Relaxed crystal structures

Ti2BeB3 (Pmm2), relaxed in r2SCAN:
{"group": "Pmm2", "cell": {"a": 3.122, "b": 3.193, "c": 5.455}, "sites": [["Ti", "1a", 0, 0, 0], ["Ti", "1c", 0.5, 0, 0.4874], ["Be", "1b", 0, 0.5, 0.6617], ["B", "1b", 0, 0.5, 0.3175], ["B", "1d", 0.5, 0.5, 0.1589], ["B", "1d", 0.5, 0.5, 0.841]]}
